Relaxed structures: amorphous In18Ge9Te66S7

A learned potential made each cell by melting and quenching, and DFT then relaxed it at 0 K.

A cell of the glass, with its volume free (9 Ge, 18 In, 7 S and 66 Te atoms), relaxed in r2SCAN+rVV10:
100
Lattice="14.9681 0 0 0 14.9681 0 0 0 14.9681" pbc="T T T"
Te 11.09 3.394 0.038
Te 13.016 9.138 0.123
In 4.738 10.63 0.207
Te 7.306 11.896 0.46
Te 14.933 1.287 0.554
S 13.676 5.384 1.136
In 3.424 7.117 1.159
In 7.221 7.234 1.181
Te 8.804 0.237 1.446
In 10.671 9.402 1.649
Te 12.421 0.791 1.663
Te 14.627 12.328 1.767
Te 2.288 13.409 1.756
Te 2.414 3.5 1.874
Te 1.352 8.779 1.876
Te 5.453 0.046 2.064
Ge 14.764 6.815 2.522
In 10.768 4.471 2.665
Te 5.085 3.719 2.826
Te 3.664 11.204 2.833
Te 11.143 11.909 2.817
Te 9.628 7.082 2.982
Te 5.239 6.457 3.305
In 6.285 12.501 3.381
Te 8.587 2.97 3.837
Te 1.204 5.285 4.147
Te 13.036 7.877 4.15
Te 7.32 9.928 4.239
In 3.862 0.116 4.352
Te 12.868 3.386 4.449
Te 1.398 1.394 4.613
S 8.274 13.859 4.635
Te 0.509 11.611 5.062
Te 10.92 1.568 5.327
S 5.707 1.597 5.497
Te 11.684 11.238 5.485
Te 8.184 4.979 5.783
In 8.992 11.626 5.83
S 4.995 13.229 5.772
Te 3.42 8.934 6.105
In 0.316 14.127 6.135
Ge 6.734 14.679 6.077
Te 14.93 7.234 6.18
In 6.009 9.592 6.835
In 13.28 4.971 6.879
Te 9.926 8.164 6.934
Ge 2.5 11.335 6.931
Te 12.671 14.75 6.973
Te 4.045 4.446 7.093
In 2.065 2.372 7.286
In 6.752 3.183 7.38
Te 8.109 0.662 8.084
S 14.921 3.473 8.186
Te 7.486 7.552 8.218
Te 7.393 11.801 8.154
Te 2.163 14.722 8.243
Te 0.447 10.367 8.626
Te 11.181 10.019 8.682
Te 11.411 5.799 8.798
In 13.516 1.526 9.047
Te 1.347 6.727 9.241
Ge 3.55 5.402 9.512
Te 10.823 2.192 9.698
Te 5.427 0.144 9.82
Te 4.027 10.923 9.815
Te 13.563 12.373 9.787
In 8.508 9.981 10.211
Te 7.361 3.781 10.294
Ge 2.113 9.141 10.288
Te 10.743 13.551 10.341
Te 4.953 7.337 10.573
Te 12.887 8.314 10.684
Te 2.864 3.343 10.923
Te 12.404 4.275 10.962
Ge 5.31 2.441 11.164
Te 3.089 14.503 11.311
Te 14.34 0.232 11.419
Te 9.423 7.602 11.513
Te 5.96 10.374 11.683
Ge 7.343 13.95 11.728
In 7.094 6.148 11.91
Ge 11.058 0.671 12.035
S 8.571 0.887 12.325
Te 14.4 6.341 12.29
In 12.983 10.681 12.296
Te 10.104 11.641 12.279
Te 1.536 9.049 12.876
Te 14.622 2.564 13.101
Te 5.023 14.147 13.423
Te 2.565 11.478 13.608
Te 5.249 1.917 13.831
Te 10.389 5.943 14.01
Te 13.92 12.87 14.073
Ge 12.879 6.664 14.385
In 8.316 2.226 14.516
Te 6.908 4.876 14.467
Te 2.527 4.995 14.552
Te 8.59 9.508 14.63
S 5.185 8.206 14.709
Te 11.056 13.968 14.931

A cell of the glass, with its volume free (9 Ge, 18 In, 7 S and 66 Te atoms), relaxed in r2SCAN+rVV10:
100
Lattice="15.0284 0 0 0 15.0284 0 0 0 15.0284" pbc="T T T"
Te 8.399 0.376 0.162
Te 7.104 4.882 0.324
In 11.028 11.051 0.532
Te 1.329 13.361 0.605
Te 12.584 13.416 0.558
Te 4.057 1.624 0.688
Ge 12.543 4.97 0.679
Te 4.205 10.084 0.947
Te 4.575 5.668 1.127
In 7.062 10.484 1.17
Te 14.899 10.191 1.309
Te 14.544 3.539 1.65
Te 8.036 7.963 1.633
Ge 3.423 12.504 1.808
Te 5.322 14.302 2.126
In 8.937 1.785 2.441
S 11.448 1.532 2.538
Te 11.442 6.314 2.583
In 13.088 8.544 2.689
In 11.498 14.042 3.03
Te 1.866 6.993 3.203
Te 10.975 10.372 3.237
Te 6.867 12.067 3.504
In 4.094 8.681 3.554
Ge 0.06 11.075 3.728
Te 14.857 0.194 3.944
Te 6.629 7.489 3.972
Te 8.386 3.994 4.102
Ge 9.131 13.384 4.093
Te 2.422 12.157 4.223
Te 5.568 3.213 4.342
S 8.141 0.356 4.444
Te 2.347 2.573 4.605
Te 13.185 4.111 4.712
Te 13.45 12.927 4.866
Te 14.75 8.835 5.213
Ge 8.091 9.777 5.34
In 2.25 5.338 5.477
Ge 13.492 1.706 5.624
In 9.596 2.109 5.946
Te 10.117 7.974 5.864
Te 4.103 10.287 5.883
S 11.596 0.568 6.048
Te 9.699 12.276 6.438
Te 5.274 13.834 6.52
In 5.725 1.611 6.649
Te 4.735 5.771 6.751
Ge 1.975 1.532 7.013
Te 14.913 5.827 6.955
Te 1.6 13.892 7.043
Te 12.79 9.839 7.079
Te 11.084 4.434 7.291
Te 6.416 9.128 7.434
Te 8.658 6.27 7.54
In 7.825 13.878 7.699
S 8.02 1.397 7.823
Te 14.635 2.093 7.995
Te 1.383 7.815 8.519
Te 3.815 2.328 8.648
Te 14.329 14.087 8.646
Te 14.638 11.153 8.747
Ge 3.776 14.149 8.983
Te 3.86 6.751 9.234
S 3.693 11.668 9.337
Te 11.308 0.617 9.499
In 6.039 10.79 9.731
Te 11.278 3.446 9.892
Te 7.139 3.443 10.052
Te 10.283 10.743 10.089
Te 9.35 6.709 10.247
Te 7.89 12.933 10.415
Te 12.913 7.703 10.796
Te 0.9 3.94 10.981
In 0.562 6.738 11.093
Te 6.668 5.962 11.153
In 12.982 10.741 11.217
Te 5.651 14.619 11.251
Te 1.825 14.969 11.34
In 2.618 12.202 11.555
Te 6.1 9.167 12.002
Te 4.543 3.891 12.084
Te 11.061 14.632 12.09
Te 8.348 2.114 12.179
Te 13.543 3.301 12.235
In 8.864 9.599 12.247
Te 13.505 13.388 12.183
Te 0.805 10.447 12.594
Te 2.203 7.814 13.063
Te 4.89 12.828 13.238
Ge 12.19 7.694 13.316
Te 9.676 7.153 13.491
S 12.48 9.858 13.81
In 2.912 14.916 13.886
Te 2.823 4.991 14.002
In 6.282 2.537 14.091
Te 8.654 11.724 14.22
Te 10.706 3.757 14.29
Te 14.44 1.81 14.452
S 13.701 6.511 14.473
In 11.402 1.055 14.988

A cell of the glass, with its volume free (9 Ge, 18 In, 7 S and 66 Te atoms), relaxed in r2SCAN+rVV10:
100
Lattice="15.0442 0 0 0 15.0442 0 0 0 15.0442" pbc="T T T"
Te 4.513 2.935 0.04
Te 12.93 10.34 0.089
Te 1.472 12.892 0.127
Te 1.916 8.653 0.359
Te 4.367 10.05 0.404
Te 11.293 4.095 0.467
Te 14.14 7.08 0.849
Ge 5.523 7.71 0.792
In 12.031 12.909 0.936
Ge 13.835 4.513 0.958
Ge 2.471 4.036 1.387
Te 5.263 0.013 1.641
In 0.262 10.812 1.664
Te 9.317 12.926 1.683
Te 12.065 1.456 1.791
Te 7.921 7.845 1.773
Te 1.704 0.513 1.983
Te 3.705 6.573 2.33
Te 7.431 2.009 2.359
Te 5.539 12.572 2.926
In 9.653 0.383 2.955
S 14.428 4.031 3.055
Te 13.573 12.815 3.335
In 14.62 6.691 3.562
Te 11.319 9.656 3.552
Te 2.715 2.548 3.767
Te 9.351 4.393 3.772
S 0.466 9.315 3.904
Ge 7.667 6.46 4.018
Ge 0.495 14.405 3.999
Te 5.393 5.137 4.122
In 5.304 1.281 4.348
In 12.903 2.179 4.394
Te 5.029 9.503 4.456
Te 9.718 11.485 4.87
S 1.592 6.106 4.976
Te 12.131 6.542 5.022
Te 1.968 12.557 5.137
In 13.519 9.988 5.332
Te 6.268 13.708 5.323
In 2.55 8.458 5.449
S 14.786 0.83 5.507
Te 10.524 0.661 5.643
In 8.868 2.937 6.162
Te 8.558 7.768 6.182
Te 12.792 4.146 6.55
Te 6.055 2.787 6.665
Ge 6.15 8.685 6.681
Te 3.654 13.974 6.916
In 0.334 5.394 7.055
Te 13.251 12.075 7.132
Te 13.409 7.795 7.225
Ge 10.741 11.366 7.242
Te 4.678 6.533 7.254
S 2.082 3.27 7.488
Te 2.13 9.76 7.921
Te 9.203 13.261 8.137
In 0.653 1.284 8.318
Te 5.963 0.327 8.525
Te 12.939 1.844 8.64
Te 10.178 9.176 8.579
Te 1.137 13.558 8.592
Te 5.763 10.339 8.685
Te 8.986 3.814 8.837
Ge 3.338 7.774 9.155
Te 1.195 6.201 9.65
Te 14.416 10.202 9.55
In 8.312 11.062 9.624
Ge 2.491 3.861 9.664
Te 11.168 5.351 9.973
Te 12.827 14.169 9.958
Te 7.703 7.131 10.254
Te 4.974 4.365 10.419
Te 9.656 0.489 10.624
Te 5.782 13.235 10.611
Te 13.479 3.769 10.686
In 7.031 1.883 10.802
Te 12.447 11.571 11.016
Te 1.277 2.095 11.069
S 3.69 8.058 11.355
Te 1.466 13.496 11.426
Te 2.871 11.078 11.463
In 9.169 5.655 12.078
In 6.097 8.41 12.052
Te 0.601 9.507 12.081
Te 12.896 6.927 12.166
Te 9.334 10.777 12.293
Te 5.569 0.081 12.624
In 9.828 13.616 12.7
Te 10.409 2.19 12.819
In 4.035 4.812 13.103
Te 1.313 5.52 13.181
In 14.379 12.04 13.243
Te 7.958 3.426 13.308
Te 6.737 10.706 13.491
Te 12.487 14.378 13.652
S 5.837 6.557 13.895
Te 10.898 6.787 14.058
Te 0.305 3.192 14.302
Te 7.764 14.26 14.482

A cell of the glass, with its volume free (9 Ge, 18 In, 7 S and 66 Te atoms), relaxed in r2SCAN+rVV10:
100
Lattice="15.1132 0 0 0 15.1132 0 0 0 15.1132" pbc="T T T"
Te 11.171 14.394 0.19
Te 6.022 7.452 0.298
In 13.918 3.697 0.474
Te 7.156 14.942 0.827
Te 12.805 11.451 0.915
Te 1.329 13.057 1.279
Te 11.297 4.177 1.376
Te 2.338 10.035 1.418
Te 12.64 7.211 1.532
In 10.049 8.274 1.493
Te 7.713 3.748 1.645
Te 5.008 11.137 1.749
Ge 3.924 13.734 1.785
Te 3.126 1.704 2.078
Te 2.952 7.253 2.099
Te 14.316 9.417 2.177
Te 9.874 0.289 2.393
Te 9.198 10.849 2.475
Ge 6.535 7.15 2.957
Te 14.986 4.645 3.235
Te 13.346 13.002 3.209
S 8.794 7.011 3.36
Te 5.632 4.779 3.564
In 10.627 12.987 3.786
Ge 1.465 2.664 3.863
Te 6.64 1.081 4.234
Te 3.046 13.546 4.498
Te 12.739 1.534 4.643
Te 5.807 9.141 4.622
In 8.613 9.257 4.701
Te 5.845 13.639 4.905
Te 0.218 0.652 5.008
Te 9.561 3.253 5.179
Te 11.284 5.503 5.301
Te 1.956 10.646 5.301
Ge 13.354 3.96 5.358
Te 2.827 3.876 5.727
Te 1.1 7.879 5.982
Te 7.414 4.939 6.143
Te 13.41 8.336 6.145
Te 9.195 13.464 6.113
In 6.182 2.23 6.759
Te 4.917 6.852 6.779
Te 3.377 1.524 7.025
Te 10.114 8.892 6.991
Te 6.069 11.125 7.158
Te 13.39 12.396 7.239
In 10.721 11.6 7.494
Te 14.58 4.282 7.615
In 3.255 11.238 7.659
In 13.164 6.613 8.339
Te 10.8 0.778 8.477
S 2.553 13.463 8.631
In 1.827 7.442 8.749
In 5.555 8.846 8.697
Te 6.91 14.169 8.735
Te 8.449 4.861 8.955
Te 3.761 5.349 8.966
Te 14.738 0.82 9.228
Te 7.305 2.376 9.335
Te 14.472 11.08 9.448
S 3.139 9.469 9.494
In 2.257 1.922 9.718
Te 10.952 7.228 9.909
Ge 9.197 14.458 9.965
S 14.894 7.267 10.175
Te 9.845 11.866 10.242
Te 11.071 2.962 10.313
Ge 3.648 13.598 10.585
Te 7.217 8.088 10.715
In 0.135 13.565 10.663
Te 4.643 0.857 10.873
Ge 13.661 2.707 10.883
Te 5.639 11.975 10.872
In 5.282 6.195 11.368
In 12.395 11.452 11.437
Te 2.243 4.044 11.538
In 14.709 5.159 11.643
Te 11.72 5.587 12.018
S 2.089 13.516 12.203
Te 8.956 0.575 12.262
Te 6.564 3.948 12.362
S 13.488 13.445 12.577
Te 3.04 7.292 12.67
Te 4.3 10.357 12.739
Te 0.202 9.66 12.887
Te 12.752 1.709 13.138
Te 12.581 9.344 13.254
Te 8.246 11.407 13.822
In 0.021 12.175 14.099
Te 5.134 14.319 14.056
S 14.806 5.665 14.222
Ge 8.812 13.925 14.191
Te 8.641 7.467 14.317
Ge 5.672 11.784 14.385
Te 9.607 3.404 14.478
Te 3.207 3.233 14.803
Te 14.918 1.227 14.874
In 5.785 4.538 14.943
In 2.122 5.924 14.899

A cell of the glass, with its volume free (9 Ge, 18 In, 7 S and 66 Te atoms), relaxed in r2SCAN+rVV10:
100
Lattice="15.0215 0 0 0 15.0215 0 0 0 15.0215" pbc="T T T"
S 7.167 0.991 0.078
In 12.212 13.077 0.131
Te 12.762 3.938 0.167
In 6.206 5.995 0.349
In 9.413 10.485 0.459
S 8.298 4.413 0.795
In 9.023 14.582 1.099
Te 11.784 0.454 1.54
Te 2.809 9.893 1.48
Te 4.485 3.19 2.012
S 8.731 8.179 1.96
Te 11.701 11.116 2.046
Te 0.563 2.112 2.083
Te 7.565 12.188 2.062
Te 13.704 9.016 2.158
Te 3.799 14.479 2.317
In 10.597 6.451 2.359
S 14.906 13.158 2.462
Te 4.702 6.691 2.555
Te 0.419 6.646 2.654
Te 5.374 9.349 2.801
In 7.193 3.196 2.854
In 13.845 4.248 2.882
In 2.203 12.359 3.128
Te 11.009 3.904 3.615
Te 8.281 0.806 3.874
In 9.4 9.165 4.168
In 5.792 14.523 4.225
Te 11.948 7.956 4.437
Te 9.251 11.977 4.414
Ge 1.443 2.354 4.476
Ge 14.384 13.93 4.464
Te 3.638 3.79 4.563
Te 11.993 14.941 4.643
Te 7.354 5.34 4.716
Te 1.621 10.619 5.242
In 0.85 6.636 5.47
S 5.615 12.453 5.643
Te 14.748 3.975 5.669
Te 1.309 0.103 5.81
In 9.713 4.718 6.064
Te 3.472 7.073 6.21
Te 7.68 8.399 6.26
Te 14.461 12.034 6.304
Te 4.824 1.101 6.485
Te 11.267 11.208 6.824
Te 14.144 8.372 7.08
S 9.533 2.559 7.399
Te 8.468 11.007 7.359
Ge 5.374 13.756 7.425
Te 12.068 14.253 7.499
Te 10.048 7.039 7.674
Te 5.961 4.728 7.793
In 7.089 2.081 8.121
Te 13.198 1.771 8.161
Te 2.161 2.928 8.596
Te 3.223 12.935 8.648
Te 7.625 14.192 8.695
In 3.036 7.912 8.777
Te 14.939 4.921 9.004
Te 12.583 6.754 9.078
Te 5.626 9.238 9.295
Te 0.66 9.301 9.252
In 10.898 2.633 9.563
Ge 4.34 4.044 9.656
Te 0.149 13.32 9.949
In 0.371 1.124 9.961
Te 8.947 10.093 10.144
Te 11.629 10.736 10.153
In 4.495 11.508 10.669
Te 5.571 2.059 10.91
Te 3.332 6.068 11.027
Te 9.424 0.892 11.172
Te 12.704 13.71 11.212
Te 11.541 4.914 11.255
Te 8.036 5.678 11.387
Ge 14.148 4.604 11.497
In 5.817 7.407 11.457
Te 6.553 12.91 11.917
Te 2.517 14.477 11.913
Te 2.6 10.145 12.222
Te 14.649 2.23 12.481
Ge 6.782 3.747 12.528
Te 12.186 9.388 12.595
Ge 2.246 3.245 12.686
Te 0.137 6.55 12.98
Te 9.638 8.655 13.273
Te 10.625 2.01 13.44
Te 14.22 12.148 13.396
S 5.048 4.477 13.72
Te 9.775 12.924 13.746
Te 6.227 8.638 13.998
Te 3.334 1.223 14.11
Ge 8.232 2.715 14.239
Ge 4.174 10.378 14.268
Te 1.056 14.401 14.291
Te 5.323 12.755 14.411
Te 1.494 4.873 14.691
Te 11.793 6.434 14.824
Te 0.27 9.82 14.872

A cell of the glass, with its volume free (9 Ge, 18 In, 7 S and 66 Te atoms), relaxed in r2SCAN+rVV10:
100
Lattice="15.086 0 0 0 15.086 0 0 0 15.086" pbc="T T T"
Te 3.267 10.458 0.003
Te 9.428 0.485 0.121
Te 13.843 1.387 0.627
In 7.5 8.225 0.627
Te 11.218 5.039 0.661
In 4.826 14.887 0.695
Te 10.135 8.924 0.937
Te 7.18 5.435 1.117
Te 14.049 9 1.212
In 11.28 2.278 1.251
Te 10.538 13.233 1.375
Te 0.731 12.964 1.641
Te 6.582 1.858 1.869
Te 2.703 7.643 2.026
In 13.22 14.058 2.033
Te 0.087 4.152 2.089
In 2.463 2.465 2.178
Te 5.079 12.694 2.302
S 6.056 9.152 2.557
Ge 5.202 6.937 3.041
Te 12.943 10.643 3.134
In 9.384 5.131 3.208
Te 4.746 3.416 3.458
Ge 1.247 6.091 3.502
Te 9.995 7.946 3.68
Te 1.512 0.364 3.83
Ge 0.183 11.579 3.869
Te 10.658 2.591 3.982
Te 7.726 1.065 4.283
In 7.741 9.633 4.399
Te 2.23 10.022 4.442
Te 8.86 12.17 4.413
In 3.832 13.804 4.488
Te 12.732 4.928 4.805
Te 12.57 14.239 4.78
Te 14.456 7.29 4.976
Te 2.869 5.111 5.397
Te 4.49 7.364 5.611
Te 7.817 5.148 5.928
Te 14.863 13.131 5.947
Te 1.084 2.104 6.016
Te 5.737 0.039 6.101
Te 2.966 11.876 6.392
S 6.422 9.692 6.585
Te 9.812 7.171 6.834
Ge 9.696 11.768 6.785
Te 9.097 2.978 7.066
Te 11.688 10.077 7.164
In 3.536 1.514 7.311
Ge 12.416 3.668 7.296
In 0.696 6.376 7.369
S 10.189 13.725 7.699
Ge 7.829 10.623 8.015
Te 0.282 9.82 8.161
Te 15.008 3.9 8.378
Te 4.609 3.793 8.54
Te 2.483 8.16 8.617
Te 11.112 5.663 8.796
Te 13.497 7.705 8.957
Te 3.248 14.311 8.989
Te 6.039 7.16 9.498
Te 14.091 15.015 9.459
Te 8.897 3.445 9.821
Te 8.454 8.663 9.768
Te 6.998 12.418 9.768
Te 12.037 1.82 9.885
Te 7.556 0.951 9.989
Te 11.231 10.317 10.026
In 9.822 12.786 9.975
Te 0.759 11.697 10.419
Ge 5.406 2.246 10.481
Te 14.381 5.637 10.883
Te 4.37 10.262 11.115
Te 3.466 0.679 11.336
Te 3.068 4.923 11.5
In 13.029 14.228 11.863
In 6.851 6.297 12.002
S 10.441 14.083 12.006
Te 0.013 9.431 12.098
In 7.38 10.14 12.098
Te 0.347 3.092 12.335
S 9.287 6.217 12.563
Te 12.767 1.971 12.738
Te 5.606 3.78 12.691
Te 1.528 13.316 12.774
In 2.713 8.732 12.892
Te 10.36 9.684 12.997
Ge 3.755 12.003 13.01
Te 8.428 2.617 13.182
Te 5.769 13.818 13.178
Te 13.609 7.018 13.405
S 6.232 8.235 13.548
In 10.794 12.276 13.807
S 13.309 12.759 13.832
Te 2.971 6.122 14.088
Ge 9.033 4.884 14.325
Te 7.433 11.902 14.347
In 0.309 5.104 14.424
In 0.155 11.044 14.577
Te 2.82 1.407 14.743
